Relaxed structures: P4/nmm LaOBr(001) on Pm-3m BaSnO3(100)

5 cells of LaOBr(001) on 5 of BaSnO3(100), with [1-20] along [012]; the film is strained by −0.5% and −0.5% in the plane and +1.0% along its normal. The learned potential PET-MAD placed the film on the substrate, for up to three pairs of terminations. DFT then relaxed up to 6 Å on each side of the interface, with the rest of the substrate held and the rest of the film rigid, and the same atoms of each slab alone.

The interface (25 Ba, 30 Br, 30 La, 105 O and 25 Sn atoms), relaxed in r2SCAN+rVV10:
215
Lattice="4.1233 8.2465 0 -8.2465 4.1233 0 0 0 56" pbc="T T F"
Sn -2.063 2.06 6.934
O -0.001 2.059 6.915
O -6.182 4.122 6.915
O -2.059 4.122 6.915
Sn -6.187 6.184 6.934
O -4.124 6.182 6.915
Sn -2.063 6.184 6.934
O -0.001 6.182 6.915
Sn 2.06 6.184 6.934
O -6.182 8.245 6.915
O -2.059 8.245 6.915
O 2.064 8.245 6.915
O -4.124 10.306 6.915
Sn -2.063 10.307 6.934
O -0.001 10.306 6.915
Ba -4.125 4.12 8.906
Ba -0.002 4.12 8.906
Ba -4.125 8.243 8.906
Ba -0.002 8.243 8.906
Ba 4.122 8.243 8.906
O -2.062 2.061 8.96
O -6.185 6.184 8.96
O -2.062 6.184 8.96
O 2.062 6.184 8.96
O -2.062 10.307 8.96
O -4.123 2.061 11.016
Sn -2.061 2.06 11.022
O 0.001 2.061 11.016
O -6.183 4.122 11.017
O -2.059 4.122 11.017
Sn -6.184 6.183 11.022
O -4.123 6.184 11.016
Sn -2.061 6.183 11.022
O 0.001 6.184 11.016
Sn 2.062 6.183 11.022
O -6.183 8.245 11.017
O -2.059 8.245 11.017
O 2.064 8.245 11.017
O -4.122 10.308 11.016
Sn -2.061 10.306 11.022
Ba 0 0 13.076
O -2.062 2.062 13.076
Ba -4.123 4.123 13.076
Ba 0 4.123 13.076
O -6.185 6.185 13.076
O -2.062 6.185 13.076
O 2.062 6.185 13.076
Ba -4.123 8.246 13.076
Ba 0 8.246 13.076
O -2.062 10.308 13.076
O -4.123 2.062 15.138
Sn -2.062 2.062 15.138
O 0 2.062 15.138
O -6.185 4.123 15.138
O -2.062 4.123 15.138
O 2.062 4.123 15.138
Sn -6.185 6.185 15.138
O -4.123 6.185 15.138
Sn -2.062 6.185 15.138
O 0 6.185 15.138
Sn 2.062 6.185 15.138
O -2.062 8.247 15.138
O 2.062 8.246 15.138
O -4.123 10.308 15.138
Sn -2.062 10.308 15.138
Ba 0 0 17.2
O -2.062 2.062 17.2
Ba -4.123 4.123 17.2
Ba 0 4.123 17.2
O -6.185 6.185 17.2
O -2.062 6.185 17.2
O 2.062 6.185 17.2
Ba -4.123 8.246 17.2
Ba 0 8.246 17.2
O -2.062 10.308 17.2
O -4.123 2.062 19.261
Sn -2.062 2.062 19.261
O 0 2.062 19.261
O -6.185 4.123 19.261
O -2.062 4.123 19.261
O 2.062 4.123 19.261
Sn -6.185 6.185 19.261
O -4.123 6.185 19.261
Sn -2.062 6.185 19.261
O 0 6.185 19.261
Sn 2.062 6.185 19.261
O -2.062 8.247 19.261
O 2.062 8.246 19.261
O -4.123 10.308 19.261
Sn -2.062 10.308 19.261
Ba 0 0.002 21.296
O -2.064 2.07 21.322
Ba -4.122 4.125 21.302
Ba -0.002 4.122 21.302
O -6.183 6.186 21.319
O -2.061 6.179 21.324
O 2.052 6.183 21.314
Ba -4.122 8.245 21.298
Ba 0 8.247 21.301
O -2.051 10.307 21.315
O -4.122 10.307 23.327
O -4.124 2.07 23.376
Sn -2.065 2.058 23.402
O -0.005 2.067 23.367
O -6.18 4.129 23.354
O -2.064 4.123 23.395
Sn -6.185 6.186 23.397
O -4.118 6.184 23.377
Sn -2.058 6.187 23.405
O 0.001 6.174 23.376
Sn 2.064 6.182 23.386
O -6.186 8.243 23.357
O -2.05 8.247 23.364
O 2.05 8.245 23.352
Sn -2.062 10.312 23.388
Ba -4.12 4.123 25.31
Ba -0.003 4.127 25.311
Ba 0.001 8.245 25.311
Ba -4.122 8.251 25.284
Ba -4.124 12.365 25.272
O -2.073 2.038 25.443
O -6.19 6.188 25.433
O -2.048 6.199 25.449
O 2.089 6.177 25.414
O -2.084 10.325 25.419
Br -2.057 3.924 28.563
Br -7.818 4.739 28.623
Br 1.208 6.389 28.58
Br -4.532 7.215 28.603
Br -1.196 9.678 28.58
La 0.831 3.509 30.181
La -4.936 4.324 30.186
La -1.636 6.8 30.153
La 1.651 9.276 30.161
La -4.116 10.098 30.172
O -0.818 2.267 31.366
O -3.7 2.679 31.371
O -0.408 5.151 31.372
O -3.29 5.564 31.367
O -6.176 5.977 31.372
O 2.894 7.625 31.364
O 0.008 8.039 31.372
O -2.878 8.451 31.364
O -5.764 8.865 31.369
O -2.466 11.334 31.369
La -2.053 3.916 32.578
La -7.83 4.74 32.574
La 1.243 6.394 32.573
La -4.523 7.214 32.575
La -1.229 9.682 32.573
Br 0.833 3.503 34.073
Br -4.94 4.327 34.073
Br -1.641 6.801 34.073
Br 1.658 9.275 34.073
Br -4.115 10.1 34.073
Br -2.054 3.916 36.131
Br -7.827 4.74 36.131
Br 1.245 6.39 36.131
Br -4.528 7.214 36.131
Br -1.229 9.688 36.131
La 0.832 3.504 37.636
La -4.941 4.329 37.636
La -1.642 6.803 37.636
La 1.657 9.277 37.636
La -4.116 10.101 37.636
O -0.819 2.267 38.839
O -3.704 2.679 38.841
O -0.405 5.153 38.841
O -3.293 5.566 38.839
O -6.178 5.977 38.841
O 2.894 7.627 38.841
O 0.006 8.04 38.839
O -2.879 8.451 38.841
O -5.766 8.864 38.839
O -2.468 11.338 38.839
La -2.053 3.918 40.044
La -7.826 4.743 40.044
La 1.245 6.392 40.044
La -4.527 7.216 40.044
La -1.229 9.691 40.044
Br 0.833 3.503 41.55
Br -4.94 4.327 41.55
Br -1.641 6.801 41.55
Br 1.658 9.275 41.55
Br -4.115 10.1 41.55
Br -2.054 3.916 43.607
Br -7.827 4.74 43.607
Br 1.245 6.39 43.607
Br -4.528 7.214 43.607
Br -1.229 9.688 43.607
La 0.829 3.506 45.105
La -4.944 4.33 45.105
La -1.645 6.804 45.105
La 1.654 9.278 45.105
La -4.119 10.103 45.105
O -0.815 2.268 46.314
O -3.699 2.678 46.316
O -0.401 5.152 46.316
O -3.289 5.567 46.314
O -6.173 5.976 46.316
O 2.898 7.626 46.316
O 0.01 8.041 46.314
O -2.874 8.45 46.316
O -5.763 8.865 46.314
O -2.464 11.339 46.314
La -2.053 3.914 47.519
La -7.826 4.739 47.519
La 1.245 6.388 47.519
La -4.527 7.213 47.519
La -1.229 9.687 47.519
Br 0.832 3.501 49.116
Br -4.941 4.325 49.116
Br -1.642 6.799 49.116
Br 1.657 9.273 49.116
Br -4.116 10.098 49.116

The strained slab of P4/nmm LaOBr(001) alone (30 Br, 30 La and 30 O atoms), relaxed in r2SCAN+rVV10:
90
Lattice="4.1233 8.2465 0 -8.2465 4.1233 0 0 0 33.6" pbc="T T F"
Br -2.05 3.914 6.531
Br -7.823 4.739 6.53
Br 1.248 6.389 6.531
Br -4.524 7.213 6.53
Br -1.226 9.687 6.53
La 0.836 3.504 8.124
La -4.937 4.329 8.124
La -1.638 6.803 8.124
La 1.661 9.277 8.125
La -4.111 10.101 8.124
O -0.812 2.266 9.326
O -3.7 2.678 9.326
O -0.401 5.152 9.326
O -3.287 5.564 9.326
O -6.173 5.977 9.325
O 2.898 7.626 9.326
O 0.012 8.038 9.326
O -2.874 8.451 9.326
O -5.761 8.863 9.326
O -2.462 11.337 9.325
La -2.05 3.917 10.529
La -7.824 4.74 10.529
La 1.248 6.389 10.529
La -4.524 7.215 10.528
La -1.225 9.688 10.529
Br 0.836 3.502 12.035
Br -4.937 4.327 12.035
Br -1.638 6.801 12.035
Br 1.66 9.275 12.035
Br -4.112 10.099 12.035
Br -2.051 3.915 14.093
Br -7.824 4.74 14.093
Br 1.248 6.389 14.093
Br -4.525 7.214 14.093
Br -1.226 9.688 14.093
La 0.835 3.503 15.598
La -4.938 4.328 15.598
La -1.639 6.802 15.598
La 1.66 9.276 15.598
La -4.113 10.101 15.598
O -0.816 2.267 16.801
O -3.701 2.678 16.803
O -0.402 5.152 16.803
O -3.29 5.565 16.801
O -6.175 5.977 16.803
O 2.896 7.626 16.803
O 0.009 8.039 16.801
O -2.876 8.451 16.803
O -5.764 8.864 16.801
O -2.465 11.338 16.801
La -2.05 3.917 18.006
La -7.823 4.742 18.006
La 1.248 6.391 18.006
La -4.524 7.216 18.006
La -1.226 9.69 18.006
Br 0.836 3.502 19.512
Br -4.937 4.327 19.512
Br -1.638 6.801 19.512
Br 1.66 9.275 19.512
Br -4.112 10.099 19.512
Br -2.051 3.915 21.569
Br -7.824 4.74 21.569
Br 1.248 6.389 21.569
Br -4.525 7.214 21.569
Br -1.226 9.688 21.569
La 0.832 3.505 23.067
La -4.941 4.33 23.067
La -1.642 6.804 23.067
La 1.657 9.278 23.067
La -4.116 10.102 23.067
O -0.812 2.267 24.276
O -3.696 2.677 24.278
O -0.398 5.151 24.278
O -3.286 5.566 24.276
O -6.17 5.976 24.278
O 2.901 7.625 24.278
O 0.013 8.04 24.276
O -2.872 8.45 24.278
O -5.76 8.865 24.276
O -2.461 11.339 24.276
La -2.05 3.913 25.481
La -7.823 4.738 25.481
La 1.248 6.387 25.481
La -4.524 7.212 25.481
La -1.226 9.686 25.481
Br 0.835 3.5 27.078
Br -4.938 4.325 27.078
Br -1.639 6.799 27.078
Br 1.66 9.273 27.078
Br -4.113 10.097 27.078

The interface (25 Ba, 30 Br, 30 La, 105 O and 25 Sn atoms), relaxed in r2SCAN+rVV10:
215
Lattice="4.1233 8.2465 0 -8.2465 4.1233 0 0 0 56" pbc="T T F"
O -2.065 2.06 7.02
O -6.188 6.183 7.02
O -2.065 6.183 7.02
O 2.059 6.183 7.02
O -2.065 10.307 7.02
Ba -8.245 4.122 7.144
Ba -4.122 4.122 7.144
Ba 0.001 4.122 7.144
Ba -4.122 8.245 7.144
Ba 0.001 8.245 7.144
Sn -2.063 2.059 9.059
O 0 2.06 9.08
O -6.184 4.122 9.081
O -2.061 4.122 9.081
Sn -6.186 6.183 9.059
O -4.123 6.183 9.08
Sn -2.063 6.183 9.059
O 0 6.183 9.08
Sn 2.061 6.183 9.059
O -6.184 8.245 9.081
O -2.061 8.245 9.081
O 2.062 8.245 9.081
O -4.123 10.307 9.08
Sn -2.063 10.306 9.059
O 0 10.307 9.08
O -2.063 2.062 11.13
O -6.186 6.185 11.13
O -2.063 6.185 11.13
O 2.061 6.185 11.13
O -2.063 10.309 11.13
Ba -4.126 4.12 11.159
Ba -0.003 4.12 11.159
Ba -4.126 8.244 11.159
Ba -0.002 8.244 11.159
Ba 4.121 8.244 11.159
O -4.123 2.062 13.193
Sn -2.062 2.062 13.193
O 0 2.062 13.193
O -6.185 4.123 13.193
O -2.062 4.123 13.193
O 2.062 4.123 13.193
Sn -6.185 6.185 13.193
O -4.123 6.185 13.193
Sn -2.062 6.185 13.193
O 0 6.185 13.193
Sn 2.062 6.185 13.193
O -2.062 8.247 13.193
O 2.062 8.246 13.193
O -4.123 10.308 13.193
Sn -2.062 10.308 13.193
Ba 0 0 15.255
O -2.062 2.062 15.255
Ba -4.123 4.123 15.255
Ba 0 4.123 15.255
O -6.185 6.185 15.255
O -2.062 6.185 15.255
O 2.062 6.185 15.255
Ba -4.123 8.246 15.255
Ba 0 8.246 15.255
O -2.062 10.308 15.255
O -4.123 2.062 17.316
Sn -2.062 2.062 17.316
O 0 2.062 17.316
O -6.185 4.123 17.316
O -2.062 4.123 17.316
O 2.062 4.123 17.316
Sn -6.185 6.185 17.316
O -4.123 6.185 17.316
Sn -2.062 6.185 17.316
O 0 6.185 17.316
Sn 2.062 6.185 17.316
O -2.062 8.247 17.316
O 2.062 8.246 17.316
O -4.123 10.308 17.316
Sn -2.062 10.308 17.316
Ba 0 0 19.378
O -2.062 2.062 19.378
Ba -4.123 4.123 19.378
Ba 0 4.123 19.378
O -6.185 6.185 19.378
O -2.062 6.185 19.378
O 2.062 6.185 19.378
Ba -4.123 8.246 19.378
Ba 0 8.246 19.378
O -2.062 10.308 19.378
O -4.126 2.066 21.449
Sn -2.061 2.061 21.43
O 0.003 2.058 21.443
O -6.188 4.125 21.439
O -2.063 4.118 21.428
Sn -6.186 6.182 21.438
O -4.131 6.185 21.432
Sn -2.064 6.182 21.42
O 0.002 6.183 21.438
Sn 2.064 6.187 21.426
O 2.064 8.25 21.43
O -2.062 8.25 21.442
O -4.122 10.309 21.426
Sn -2.065 10.311 21.433
O 2.061 4.119 21.451
O -2.042 2.05 23.495
Ba -4.134 4.12 23.541
Ba 0.007 4.11 23.524
O -6.196 6.154 23.527
O -2.097 6.165 23.451
O 2.105 6.2 23.476
Ba -4.13 8.245 23.532
Ba 0 8.257 23.513
O -2.086 10.352 23.504
Ba -8.242 4.127 23.552
Sn -2.056 6.182 25.448
O -0.003 6.192 25.388
O -2.053 8.234 25.433
Sn -2.066 2.065 25.512
O -2.044 4.128 25.48
O 2.053 4.135 25.527
O -4.106 6.186 25.538
Sn 2.054 6.189 25.485
O 2.025 8.247 25.543
Sn -2.068 10.299 25.529
O -0.004 10.296 25.523
O -0.007 2.073 25.618
Sn -6.18 6.186 25.562
O -4.134 10.296 25.576
O -6.178 4.115 25.66
Br -3.085 3.32 28.531
Br 0.197 5.82 28.542
Br -5.65 6.606 28.495
Br 3.488 8.285 28.545
Br -2.273 9.205 28.505
La -0.236 2.924 30.067
La -6.012 3.757 30.065
La -2.696 6.221 30.078
La 0.611 8.712 30.062
La -5.179 9.553 30.069
O -3.94 7.88 31.239
O -1.879 1.697 31.289
O 1.426 4.168 31.267
O -1.469 4.586 31.278
O -4.351 5.002 31.26
O -7.234 5.411 31.283
O 1.834 7.057 31.285
O -1.058 7.472 31.26
O -0.641 10.355 31.277
O -3.527 10.764 31.285
La -3.121 3.344 32.475
La 0.186 5.819 32.469
La -5.59 6.649 32.471
La 3.484 8.297 32.482
La -2.288 9.118 32.469
Br -0.229 2.934 33.98
Br -6.001 3.759 33.98
Br -2.703 6.233 33.98
Br 0.596 8.707 33.98
Br -5.177 9.532 33.98
Br -3.115 3.347 36.037
Br 0.183 5.821 36.037
Br -5.589 6.646 36.037
Br 3.482 8.295 36.037
Br -2.291 9.12 36.037
La -0.229 2.936 37.543
La -6.002 3.76 37.543
La -2.703 6.234 37.543
La 0.595 8.708 37.543
La -5.177 9.533 37.543
O -1.88 1.699 38.746
O 1.419 4.173 38.746
O -1.467 4.584 38.748
O -4.354 4.997 38.746
O -7.239 5.409 38.748
O 1.832 7.058 38.748
O -1.055 7.471 38.746
O -3.941 7.883 38.748
O -0.642 10.357 38.748
O -3.529 10.77 38.746
La -3.115 3.35 39.951
La 0.184 5.824 39.951
La -5.589 6.648 39.951
La 3.482 8.297 39.951
La -2.29 9.122 39.951
Br -0.229 2.934 41.456
Br -6.001 3.759 41.456
Br -2.703 6.233 41.456
Br 0.596 8.707 41.456
Br -5.177 9.532 41.456
Br -3.115 3.347 43.514
Br 0.183 5.821 43.514
Br -5.589 6.646 43.514
Br 3.482 8.295 43.514
Br -2.291 9.12 43.514
La -0.232 2.937 45.012
La -6.005 3.762 45.012
La -2.706 6.236 45.012
La 0.592 8.71 45.012
La -5.18 9.535 45.012
O -1.876 1.7 46.221
O 1.422 4.173 46.221
O -1.462 4.583 46.223
O -4.35 4.998 46.221
O -7.234 5.408 46.223
O 1.837 7.057 46.223
O -1.052 7.472 46.221
O -3.936 7.882 46.223
O -0.637 10.356 46.223
O -3.526 10.771 46.221
La -3.115 3.345 47.425
La 0.184 5.82 47.425
La -5.589 6.644 47.425
La 3.482 8.293 47.425
La -2.29 9.118 47.425
Br -0.229 2.932 49.023
Br -6.002 3.757 49.023
Br -2.703 6.231 49.023
Br 0.595 8.705 49.023
Br -5.177 9.53 49.023
